Relaxed structures: bilayer NaB(OH)4

The layers stand free in vacuum.

One layer alone (2 B, 8 H, 2 Na and 8 O atoms), relaxed in r2SCAN+rVV10:
20
Lattice="5.7924 -0.0249 0 -2.2502 5.6252 0 0 0 25.92" pbc="T T F"
H 0.619 2.777 12.976
H 2.264 0.741 13.635
O 0.839 2.856 13.907
O 5.343 0.823 13.97
H 3.148 5.504 14.194
O 1.929 0.756 14.536
B 0.664 1.54 14.586
H 2.416 3.469 14.605
O 3.187 3.786 15.113
Na -0.302 4.204 15.414
Na 3.845 1.398 15.705
O 0.355 1.813 16.004
H 1.126 2.131 16.512
B 2.878 4.06 16.532
O 1.614 4.844 16.582
H 0.396 0.096 16.923
O -1.8 4.777 17.147
O 2.703 2.744 17.211
H 1.28 4.861 17.484
H 2.919 2.824 18.143
